Relaxed point defects in ZnScZrSb3Ni2Co (P3m1)

Each is one defect in a periodic cell, named by the atoms that it adds and removes. Nearby atoms may have rearranged, and its site needn't be the most stable one. Unless it was free, the lattice is the bulk crystal's, which may come from another functional.

One Sc vacancy (Co7Ni14Sb21Sc6Zn7Zr7), relaxed in r2SCAN+rVV10:
62
Lattice="-2.1188 -11.0097 0 -8.4753 7.3398 0 4.2377 0 -10.4533" pbc="T T T"
Zn 0.038 -7.377 -10.401
Zn -6.347 -3.667 -10.433
Zn -2.123 -3.668 -10.433
Zn 2.121 -3.668 -10.438
Zn -4.239 -0.001 -10.434
Zn -0.052 -0.016 -10.399
Zn -2.109 3.721 -10.404
Sb -4.239 2.445 -8.754
Sb -4.24 -4.869 -8.723
Sb -0.002 -4.89 -8.749
Sb -6.332 -1.232 -8.72
Sb -2.138 -1.239 -8.717
Sb 2.124 -1.224 -8.75
Sb 0 2.447 -8.748
Ni 0 -7.331 -7.909
Ni -6.348 -3.663 -7.934
Ni -2.127 -3.668 -7.932
Ni 2.119 -3.67 -7.921
Ni -4.235 -0.006 -7.936
Ni 0.01 -0.005 -7.907
Ni -2.126 3.666 -7.91
Sc 0.013 -9.777 -6.962
Sc -2.132 -6.11 -6.959
Sc -0.006 -2.443 -6.956
Sc -6.356 1.216 -6.959
Sc -2.116 1.209 -6.96
Sc -4.23 4.898 -6.959
Sb -0.006 -7.334 -5.254
Sb -6.283 -3.627 -5.305
Sb -2.19 -3.628 -5.301
Sb -4.238 -0.084 -5.305
Sb 0.01 0.003 -5.254
Sb -6.355 3.67 -5.259
Sb -2.12 3.661 -5.254
Co -2.124 -6.111 -4.319
Co -8.467 -2.444 -4.323
Co -4.237 -2.447 -4.254
Co 0 -2.445 -4.325
Co -6.357 1.222 -4.328
Co -2.12 1.216 -4.323
Co -4.236 4.894 -4.329
Zr -2.12 -8.563 -3.513
Zr -4.241 -4.894 -3.517
Zr -0.019 -4.878 -3.534
Zr -6.354 -1.22 -3.517
Zr -2.119 -1.223 -3.517
Zr -4.239 2.42 -3.536
Zr -6.331 6.127 -3.534
Sb -6.352 -6.13 -1.691
Sb -2.121 -6.112 -1.682
Sb -8.472 -2.447 -1.699
Sb -4.237 -2.447 -1.673
Sb 0.008 -2.441 -1.69
Sb -6.365 1.232 -1.691
Sb -2.124 1.219 -1.683
Ni -2.113 -8.569 -0.85
Ni -8.464 -4.886 -0.853
Ni -4.242 2.44 -0.853
Ni -8.472 2.454 -0.851
Ni -4.244 -4.904 -0.84
Ni -6.367 -1.219 -0.842
Ni -2.117 -1.218 -0.84

One Zr vacancy (Co7Ni14Sb21Sc7Zn7Zr6, net moment 2.6 μB), relaxed in r2SCAN+rVV10:
62
Lattice="-2.1188 -11.0097 0 -8.4753 7.3398 0 4.2377 0 -10.4533" pbc="T T T"
Zn -0.001 -7.341 -10.42
Zn -2.126 -3.67 -10.446
Zn 2.078 -3.643 -10.447
Zn 0.001 -0.005 -10.445
Zn -2.122 3.621 -10.448
Sb -4.235 -4.898 -8.753
Sb -0.004 -4.893 -8.751
Sb -6.355 -1.221 -8.755
Sb 2.121 -1.221 -8.755
Sb -0.002 2.442 -8.75
Sb -4.243 2.451 -8.753
Sb -2.119 -1.222 -8.73
Ni 0 -7.341 -7.917
Ni -6.358 -3.67 -7.927
Ni -2.122 -3.657 -7.917
Ni 2.119 -3.672 -7.911
Ni -4.228 -0.004 -7.934
Ni -0.007 -0.006 -7.917
Ni -2.12 3.672 -7.915
Sc 0.003 -9.785 -6.971
Sc -2.11 -6.121 -6.966
Sc 0.009 -2.451 -6.976
Sc -4.254 -2.45 -6.974
Sc -6.355 1.217 -6.972
Sc -2.13 1.23 -6.969
Sc -4.238 4.906 -6.968
Sb -2.119 -3.666 -5.259
Sb -0.006 -0.002 -5.259
Sb -6.354 3.67 -5.256
Sb -2.121 3.674 -5.259
Sb 0.033 -7.357 -5.239
Sb -6.361 -3.632 -5.237
Sb -4.266 -0.022 -5.243
Co -2.128 -6.101 -4.318
Co -8.434 -2.421 -4.29
Co -4.284 -2.42 -4.288
Co -0.001 -2.446 -4.322
Co -6.354 1.17 -4.291
Co -2.107 1.226 -4.316
Co -4.244 4.881 -4.315
Zr -2.108 -8.545 -3.517
Zr -4.259 -4.888 -3.515
Zr -0.004 -4.905 -3.515
Zr -2.129 -1.214 -3.511
Zr -4.23 2.426 -3.515
Zr -6.347 6.119 -3.514
Sb -6.363 -6.132 -1.684
Sb -2.131 -6.102 -1.685
Sb -8.441 -2.426 -1.702
Sb -4.274 -2.426 -1.699
Sb -0.001 -2.446 -1.69
Sb -6.358 1.182 -1.701
Sb -2.104 1.227 -1.684
Ni -2.115 -8.55 -0.861
Ni -8.475 -4.899 -0.859
Ni -4.251 -4.892 -0.856
Ni -2.116 -1.221 -0.859
Ni -4.233 2.436 -0.856
Ni -8.48 2.451 -0.861
Ni -6.357 -1.224 -0.821
Zn -10.548 -3.644 -0.001
Zn -8.475 0.007 0

One Co vacancy (Co6Ni14Sb21Sc7Zn7Zr7), relaxed in r2SCAN+rVV10:
62
Lattice="-2.1188 -11.0097 0 -8.4753 7.3398 0 4.2377 0 -10.4533" pbc="T T T"
Zn 0.008 -7.349 -10.42
Zn -6.349 -3.663 -10.423
Zn -2.13 -3.673 -10.42
Zn 2.128 -3.677 -10.419
Zn -4.246 0.001 -10.423
Zn -0.003 0.007 -10.415
Zn -2.12 3.676 -10.428
Sb -0.004 -4.897 -8.76
Sb 2.128 -1.217 -8.76
Sb -4.235 2.442 -8.759
Sb 0 2.448 -8.761
Sb -4.238 -4.878 -8.743
Sb -6.343 -1.232 -8.742
Sb -2.138 -1.228 -8.744
Ni 0.004 -7.342 -7.904
Ni -6.35 -3.665 -7.907
Ni -2.123 -3.665 -7.913
Ni 2.117 -3.669 -7.911
Ni -4.238 -0.008 -7.907
Ni -0.005 -0.004 -7.91
Ni -2.118 3.675 -7.906
Sc -0.014 -9.784 -6.982
Sc -2.114 -6.131 -6.982
Sc 0.011 -2.44 -6.99
Sc -6.367 1.229 -6.984
Sc -2.11 1.236 -6.981
Sc -4.236 4.881 -6.984
Sc -4.238 -2.447 -6.874
Sb -6.399 -3.693 -5.284
Sb -2.076 -3.694 -5.287
Sb -4.237 0.048 -5.284
Sb -0.014 -0.006 -5.251
Sb -6.357 3.671 -5.257
Sb -4.235 -7.324 -5.249
Sb 0.012 -7.349 -5.249
Co -2.136 -6.111 -4.309
Co -8.463 -2.434 -4.309
Co -0.015 -2.433 -4.31
Co -6.361 1.203 -4.308
Co -2.113 1.206 -4.309
Co -4.219 4.9 -4.308
Zr -4.237 -4.789 -3.556
Zr -6.267 -1.275 -3.555
Zr -2.209 -1.275 -3.556
Zr -2.118 -8.564 -3.512
Zr 0.008 -4.9 -3.507
Zr -4.235 2.457 -3.507
Zr -6.366 6.114 -3.506
Sb -6.342 -6.105 -1.693
Sb -2.136 -6.111 -1.696
Sb -8.461 -2.435 -1.696
Sb -0.017 -2.439 -1.693
Sb -6.354 1.204 -1.693
Sb -2.116 1.205 -1.696
Sb -4.239 -2.445 -1.635
Ni -2.118 -8.565 -0.859
Ni -8.479 -4.889 -0.859
Ni -4.238 -4.898 -0.874
Ni -6.363 -1.221 -0.864
Ni -2.115 -1.221 -0.874
Ni -8.475 2.442 -0.867
Ni -4.234 2.448 -0.868

One Ni vacancy (Co7Ni13Sb21Sc7Zn7Zr7), relaxed in r2SCAN+rVV10:
62
Lattice="-2.1188 -11.0097 0 -8.4753 7.3398 0 4.2377 0 -10.4533" pbc="T T T"
Zn 0.001 -7.339 -10.417
Zn -2.119 -3.673 -10.422
Zn 2.116 -3.668 -10.416
Zn -4.238 0.012 -10.412
Zn -0.01 -0.007 -10.416
Zn -2.108 3.665 -10.412
Zn -6.357 -3.669 -10.291
Sb -4.229 -4.898 -8.755
Sb -6.357 -1.211 -8.757
Sb 2.11 -1.229 -8.757
Sb 0 -4.894 -8.743
Sb -2.131 -1.228 -8.731
Sb 0.009 2.44 -8.732
Sb -4.236 2.458 -8.734
Ni -0.002 -7.349 -7.906
Ni -2.127 -3.664 -7.908
Ni 2.129 -3.666 -7.906
Ni -4.239 -0.006 -7.904
Ni 0.005 0.002 -7.909
Ni -2.124 3.674 -7.904
Sc 0.106 -9.847 -6.99
Sc -2.118 -6.118 -6.968
Sc -4.343 -2.507 -6.987
Sc -0.003 -2.449 -6.972
Sc -6.356 1.227 -6.968
Sc -2.121 1.224 -6.974
Sc -4.237 5.013 -6.986
Sb -0.001 -7.356 -5.268
Sb -2.133 -3.661 -5.267
Sb -4.235 -0.016 -5.269
Sb 0.013 0.01 -5.274
Sb -6.343 3.678 -5.268
Sb -2.134 3.676 -5.267
Sb -6.356 -3.67 -5.185
Co -2.121 -6.117 -4.32
Co -8.485 -2.442 -4.319
Co -4.227 -2.441 -4.306
Co 0 -2.445 -4.331
Co -6.357 1.222 -4.325
Co -2.118 1.224 -4.33
Co -4.239 4.883 -4.307
Zr -2.124 -8.566 -3.516
Zr -4.226 -4.901 -3.499
Zr 0 -4.894 -3.529
Zr -6.355 -1.208 -3.502
Zr -2.11 -1.216 -3.516
Zr -4.239 2.441 -3.518
Zr -6.375 6.112 -3.5
Sb -6.36 -6.119 -1.677
Sb -2.112 -6.121 -1.679
Sb -0.006 -2.456 -1.689
Sb -8.476 -2.444 -1.687
Sb -4.233 -2.443 -1.677
Sb -6.359 1.23 -1.678
Sb -2.122 1.227 -1.691
Ni -2.119 -8.584 -0.85
Ni -2.099 -1.208 -0.85
Ni -8.501 -4.887 -0.849
Ni -4.235 -4.895 -0.847
Ni -6.36 -1.223 -0.844
Ni -4.234 2.443 -0.845
Ni -8.477 2.45 -0.848

One Zn vacancy (Co7Ni14Sb21Sc7Zn6Zr7), relaxed in r2SCAN+rVV10:
62
Lattice="-2.1188 -11.0097 0 -8.4753 7.3398 0 4.2377 0 -10.4533" pbc="T T T"
Zn 0.012 -7.351 -10.425
Zn -2.135 -3.675 -10.426
Zn 2.123 -3.653 -10.425
Zn -4.247 -0.005 -10.428
Zn 0.008 -0.006 -10.431
Zn -2.118 3.681 -10.43
Sb -4.26 -4.879 -8.771
Sb 0.002 -4.893 -8.752
Sb -6.359 -1.25 -8.769
Sb -2.119 -1.223 -8.752
Sb 2.143 -1.212 -8.769
Sb -4.236 2.444 -8.751
Sb -0.001 2.446 -8.751
Ni 0.001 -7.337 -7.917
Ni -6.357 -3.67 -7.906
Ni -2.117 -3.67 -7.919
Ni 2.119 -3.67 -7.917
Ni -4.241 0.001 -7.918
Ni 0 -0.004 -7.923
Ni -2.114 3.67 -7.921
Sc 0.002 -9.786 -6.988
Sc -2.131 -6.105 -6.983
Sc -4.244 -2.451 -6.989
Sc 0.017 -2.44 -6.982
Sc -6.358 1.208 -6.979
Sc -2.12 1.22 -6.971
Sc -4.236 4.896 -6.989
Sb -0.008 -7.334 -5.259
Sb -6.363 -3.672 -5.261
Sb -2.115 -3.659 -5.265
Sb -4.241 -0.008 -5.256
Sb 0.002 0.001 -5.259
Sb -6.348 3.666 -5.259
Sb -2.116 3.666 -5.262
Co -2.12 -6.106 -4.324
Co -4.247 -2.451 -4.324
Co -8.478 -2.447 -4.316
Co 0.004 -2.443 -4.316
Co -6.357 1.221 -4.315
Co -2.117 1.22 -4.316
Co -4.23 4.889 -4.324
Zr -2.118 -8.564 -3.507
Zr -4.237 -4.892 -3.531
Zr 0.004 -4.874 -3.512
Zr -6.377 -1.229 -3.512
Zr -2.117 -1.222 -3.506
Zr -4.224 2.433 -3.511
Zr -6.358 6.116 -3.508
Sb -6.336 -6.132 -1.697
Sb -2.116 -6.09 -1.697
Sb -8.517 -2.47 -1.655
Sb -4.262 -2.456 -1.697
Sb 0 -2.401 -1.655
Sb -6.358 1.223 -1.687
Sb -2.079 1.2 -1.654
Ni -2.117 -8.491 -0.87
Ni -8.415 -4.93 -0.87
Ni -4.238 -4.893 -0.857
Ni -2.181 -1.257 -0.87
Ni -6.368 -1.227 -0.857
Ni -4.23 2.439 -0.857
Ni -8.473 2.457 -0.856

One Sb vacancy (Co7Ni14Sb20Sc7Zn7Zr7), relaxed in r2SCAN+rVV10:
62
Lattice="-2.1188 -11.0097 0 -8.4753 7.3398 0 4.2377 0 -10.4533" pbc="T T T"
Zn -2.084 -3.695 -10.42
Zn 2.104 -3.653 -10.431
Zn -6.356 -3.633 -10.41
Zn -4.285 -0.017 -10.408
Zn -0.014 -0.001 -10.426
Zn -2.107 3.663 -10.436
Sb -4.234 -4.893 -8.767
Sb 0.014 -4.933 -8.79
Sb -2.128 -1.243 -8.766
Sb 2.098 -1.213 -8.769
Sb -4.253 2.452 -8.768
Sb 0.031 2.453 -8.788
Zn -6.34 -1.236 -8.737
Ni 0.019 -7.359 -7.894
Ni -2.111 -3.689 -7.906
Ni 2.12 -3.655 -7.911
Ni -6.365 -3.641 -7.943
Ni -4.267 -0.011 -7.942
Ni -0.023 -0.001 -7.907
Ni -2.121 3.661 -7.915
Sc -0.021 -9.788 -6.985
Sc -2.093 -6.139 -6.993
Sc -4.227 -2.459 -6.981
Sc -0.006 -2.467 -6.978
Sc -6.369 1.234 -6.987
Sc -2.128 1.218 -6.992
Sc -4.238 4.917 -6.982
Sb -2.12 -3.678 -5.259
Sb -6.36 -3.648 -5.266
Sb -4.258 -0.005 -5.271
Sb -0.001 -0.002 -5.256
Sb -6.36 3.67 -5.259
Sb -2.116 3.665 -5.269
Sb 0.01 -7.36 -5.25
Co -2.118 -6.14 -4.313
Co -8.482 -2.449 -4.307
Co -4.237 -2.443 -4.347
Co -0.003 -2.449 -4.314
Co -6.367 1.221 -4.327
Co -2.12 1.227 -4.32
Co -4.235 4.898 -4.336
Zr -2.132 -8.567 -3.465
Zr -4.237 -4.901 -3.518
Zr -0.02 -4.899 -3.509
Zr -6.357 -1.225 -3.512
Zr -2.12 -1.206 -3.516
Zr -4.241 2.446 -3.516
Zr -6.341 6.106 -3.509
Sb -6.314 -6.149 -1.663
Sb -8.443 -2.476 -1.665
Sb -4.233 -2.428 -1.711
Sb 0.003 -2.436 -1.686
Sb -6.395 1.214 -1.691
Sb -2.164 -6.131 -1.64
Sb -2.138 1.264 -1.641
Ni -8.45 -4.919 -0.866
Ni -4.241 -4.82 -0.886
Ni -6.339 -1.226 -0.864
Ni -2.125 -1.221 -0.869
Ni -4.314 2.402 -0.882
Ni -8.491 2.464 -0.866
Ni -2.06 -8.605 -0.813
